Relaxed structures from a DFT study of CF4 adsorbed on bare GaN(10-10)

They can include metastable forms and reference structures, such as a clean host or a free molecule. Learned potentials proposed many of the starting structures, and made any amorphous part.

A slab (CF4Ga48N48), relaxed in r2SCAN+rVV10 with the first 48 atoms held:
101
Lattice="10.8451 0 0 -4.9375 9.0948 0 0 0 26" pbc="T T F"
N 8.517 0.959 5
N 0.464 2.475 5
N 3.256 3.991 5
N 6.048 5.507 5
N -2.005 7.022 5
N 0.787 8.538 5
Ga 1.319 0.9 5.248
Ga 4.111 2.416 5.248
Ga 6.903 3.932 5.249
Ga -1.15 5.448 5.248
Ga 1.642 6.963 5.248
Ga 4.434 8.479 5.248
Ga 6.825 0.746 5.797
Ga -1.228 2.262 5.797
Ga 1.564 3.777 5.797
Ga 4.356 5.293 5.797
Ga -3.697 6.809 5.797
Ga -0.904 8.325 5.797
N 3.105 0.939 5.881
N 5.897 2.455 5.882
N -2.155 3.97 5.882
N 0.637 5.486 5.881
N 3.429 7.002 5.881
N -4.624 8.518 5.881
N 7.118 0.207 7.729
N -0.935 1.723 7.729
N 1.857 3.238 7.729
N 4.649 4.754 7.729
N -3.404 6.27 7.729
N -0.612 7.786 7.729
Ga -0.011 0.02 7.779
Ga 2.781 1.536 7.779
Ga 5.574 3.052 7.779
Ga -2.48 4.567 7.779
Ga 0.313 6.083 7.779
Ga 3.105 7.599 7.779
N 1.699 0.199 8.649
Ga 8.215 1.515 8.622
N 4.491 1.715 8.649
Ga 0.163 3.03 8.622
N 7.283 3.232 8.65
Ga 2.955 4.546 8.622
N -0.769 4.747 8.649
Ga 5.747 6.062 8.622
N 2.023 6.262 8.649
Ga -2.306 7.577 8.622
N 4.815 7.778 8.649
Ga 0.486 9.093 8.622
Ga 1.397 0.756 10.509
N 8.518 0.957 10.48
Ga 4.189 2.272 10.509
N 0.465 2.472 10.48
Ga 6.981 3.789 10.51
N 3.258 3.988 10.48
Ga -1.073 5.305 10.508
N 6.049 5.504 10.479
Ga 1.72 6.821 10.508
N -2.003 7.02 10.479
Ga 4.513 8.336 10.509
N 0.788 8.535 10.48
Ga 6.807 0.778 11.348
Ga -1.246 2.295 11.347
Ga 1.547 3.81 11.346
Ga 4.339 5.327 11.346
Ga -3.714 6.842 11.348
Ga -0.923 8.357 11.35
N 3.092 0.964 11.4
N 5.884 2.48 11.402
N -2.169 3.996 11.402
N 0.623 5.512 11.4
N 3.415 7.028 11.401
N -4.638 8.544 11.4
N 7.131 0.182 13.245
N -0.922 1.698 13.243
N 1.871 3.213 13.242
N 4.664 4.729 13.243
N -3.39 6.247 13.238
N -0.602 7.76 13.243
Ga 2.796 1.504 13.333
Ga 5.59 3.021 13.335
Ga -2.463 4.54 13.334
Ga 0.329 6.055 13.33
Ga 3.122 7.57 13.334
Ga -4.929 9.086 13.334
Ga 5.342 0.142 13.874
Ga 8.136 1.661 13.873
Ga 0.084 3.176 13.87
Ga 2.876 4.692 13.87
Ga 5.669 6.208 13.871
Ga -2.388 7.722 13.885
N 1.697 0.205 14.137
N 4.489 1.717 14.132
N 7.283 3.236 14.134
N -0.769 4.75 14.135
N 2.022 6.265 14.13
N 4.815 7.782 14.131
F -2.303 6.642 16.243
F -0.185 7.045 16.471
C -1.245 6.532 17.07
F -1.047 5.268 17.355
F -1.506 7.21 18.171

A slab (CF4Ga48N48), relaxed in r2SCAN+rVV10 with the first 48 atoms held:
101
Lattice="10.8451 0 0 -4.9375 9.0948 0 0 0 26" pbc="T T F"
N 8.517 0.959 5
N 0.464 2.475 5
N 3.256 3.991 5
N 6.048 5.507 5
N -2.005 7.022 5
N 0.787 8.538 5
Ga 1.319 0.9 5.248
Ga 4.111 2.416 5.248
Ga 6.903 3.932 5.249
Ga -1.15 5.448 5.248
Ga 1.642 6.963 5.248
Ga 4.434 8.479 5.248
Ga 6.825 0.746 5.797
Ga -1.228 2.262 5.797
Ga 1.564 3.777 5.797
Ga 4.356 5.293 5.797
Ga -3.697 6.809 5.797
Ga -0.904 8.325 5.797
N 3.105 0.939 5.881
N 5.897 2.455 5.882
N -2.155 3.97 5.882
N 0.637 5.486 5.881
N 3.429 7.002 5.881
N -4.624 8.518 5.881
N 7.118 0.207 7.729
N -0.935 1.723 7.729
N 1.857 3.238 7.729
N 4.649 4.754 7.729
N -3.404 6.27 7.729
N -0.612 7.786 7.729
Ga -0.011 0.02 7.779
Ga 2.781 1.536 7.779
Ga 5.574 3.052 7.779
Ga -2.48 4.567 7.779
Ga 0.313 6.083 7.779
Ga 3.105 7.599 7.779
N 1.699 0.199 8.649
Ga 8.215 1.515 8.622
N 4.491 1.715 8.649
Ga 0.163 3.03 8.622
N 7.283 3.232 8.65
Ga 2.955 4.546 8.622
N -0.769 4.747 8.649
Ga 5.747 6.062 8.622
N 2.023 6.262 8.649
Ga -2.306 7.577 8.622
N 4.815 7.778 8.649
Ga 0.486 9.093 8.622
Ga 1.397 0.756 10.509
N 8.518 0.957 10.48
Ga 4.189 2.272 10.509
N 0.465 2.472 10.48
Ga 6.981 3.789 10.51
N 3.258 3.988 10.48
Ga -1.073 5.305 10.508
N 6.049 5.504 10.479
Ga 1.72 6.821 10.508
N -2.004 7.02 10.479
Ga 4.513 8.336 10.509
N 0.788 8.536 10.48
Ga 6.806 0.778 11.348
Ga -1.246 2.295 11.347
Ga 1.547 3.81 11.346
Ga 4.339 5.327 11.346
Ga -3.714 6.842 11.348
Ga -0.923 8.356 11.35
N 3.092 0.964 11.4
N 5.884 2.481 11.402
N -2.169 3.996 11.402
N 0.623 5.512 11.4
N 3.415 7.028 11.401
N -4.638 8.544 11.401
N 7.13 0.182 13.245
N -0.922 1.698 13.243
N 1.871 3.213 13.242
N 4.663 4.729 13.243
N -3.391 6.247 13.238
N -0.602 7.76 13.243
Ga 2.795 1.504 13.334
Ga 5.59 3.021 13.335
Ga -2.463 4.54 13.334
Ga 0.329 6.055 13.33
Ga 3.122 7.57 13.334
Ga -4.929 9.087 13.334
Ga 5.342 0.142 13.874
Ga 8.136 1.661 13.873
Ga 0.084 3.176 13.87
Ga 2.876 4.692 13.87
Ga 5.669 6.208 13.871
Ga -2.388 7.722 13.885
N 1.697 0.205 14.137
N 4.489 1.717 14.132
N 7.283 3.236 14.134
N -0.769 4.75 14.135
N 2.022 6.265 14.13
N 4.815 7.782 14.131
F -2.305 6.639 16.242
F -0.19 7.066 16.463
C -1.243 6.543 17.066
F -1.031 5.282 17.355
F -1.509 7.222 18.166

A slab (CF4Ga48N48), relaxed in r2SCAN+rVV10 with the first 48 atoms held:
101
Lattice="10.8451 0 0 -4.9375 9.0948 0 0 0 26" pbc="T T F"
N 8.517 0.959 5
N 0.464 2.475 5
N 3.256 3.991 5
N 6.048 5.507 5
N -2.005 7.022 5
N 0.787 8.538 5
Ga 1.319 0.9 5.248
Ga 4.111 2.416 5.248
Ga 6.903 3.932 5.249
Ga -1.15 5.448 5.248
Ga 1.642 6.963 5.248
Ga 4.434 8.479 5.248
Ga 6.825 0.746 5.797
Ga -1.228 2.262 5.797
Ga 1.564 3.777 5.797
Ga 4.356 5.293 5.797
Ga -3.697 6.809 5.797
Ga -0.904 8.325 5.797
N 3.105 0.939 5.881
N 5.897 2.455 5.882
N -2.155 3.97 5.882
N 0.637 5.486 5.881
N 3.429 7.002 5.881
N -4.624 8.518 5.881
N 7.118 0.207 7.729
N -0.935 1.723 7.729
N 1.857 3.238 7.729
N 4.649 4.754 7.729
N -3.404 6.27 7.729
N -0.612 7.786 7.729
Ga -0.011 0.02 7.779
Ga 2.781 1.536 7.779
Ga 5.574 3.052 7.779
Ga -2.48 4.567 7.779
Ga 0.313 6.083 7.779
Ga 3.105 7.599 7.779
N 1.699 0.199 8.649
Ga 8.215 1.515 8.622
N 4.491 1.715 8.649
Ga 0.163 3.03 8.622
N 7.283 3.232 8.65
Ga 2.955 4.546 8.622
N -0.769 4.747 8.649
Ga 5.747 6.062 8.622
N 2.023 6.262 8.649
Ga -2.306 7.577 8.622
N 4.815 7.778 8.649
Ga 0.486 9.093 8.622
Ga 1.396 0.757 10.508
N 8.519 0.957 10.481
Ga 4.189 2.274 10.508
N 0.465 2.472 10.479
Ga 6.981 3.789 10.51
N 3.258 3.989 10.479
Ga -1.072 5.303 10.509
N 6.049 5.504 10.481
Ga 1.721 6.819 10.509
N -2.004 7.019 10.48
Ga 4.512 8.336 10.509
N 0.79 8.536 10.48
Ga 6.808 0.779 11.347
Ga -1.244 2.295 11.349
Ga 1.547 3.81 11.348
Ga 4.338 5.325 11.349
Ga -3.715 6.842 11.347
Ga -0.922 8.357 11.345
N 3.092 0.964 11.398
N 5.883 2.481 11.402
N -2.169 3.996 11.402
N 0.623 5.512 11.4
N 3.415 7.028 11.402
N -4.638 8.544 11.402
N 7.132 0.183 13.244
N -0.92 1.7 13.247
N 1.87 3.215 13.237
N 4.66 4.729 13.247
N -3.391 6.245 13.244
N -0.598 7.761 13.241
Ga 2.797 1.507 13.324
Ga 5.588 3.022 13.336
Ga -2.461 4.539 13.335
Ga 0.329 6.053 13.333
Ga 3.119 7.568 13.335
Ga -4.932 9.086 13.336
Ga 5.344 0.145 13.871
Ga 8.137 1.661 13.874
Ga 0.086 3.178 13.879
Ga 2.872 4.691 13.878
Ga 5.666 6.208 13.874
Ga -2.385 7.724 13.87
N 1.7 0.204 14.132
N 4.487 1.717 14.132
N 7.282 3.235 14.133
N -0.771 4.752 14.135
N 2.019 6.267 14.135
N 4.813 7.782 14.133
F 0.951 2.558 16.401
F 2.856 3.6 16.414
F 2.728 1.564 17.139
C 2.101 2.711 17.065
F 1.841 3.171 18.271
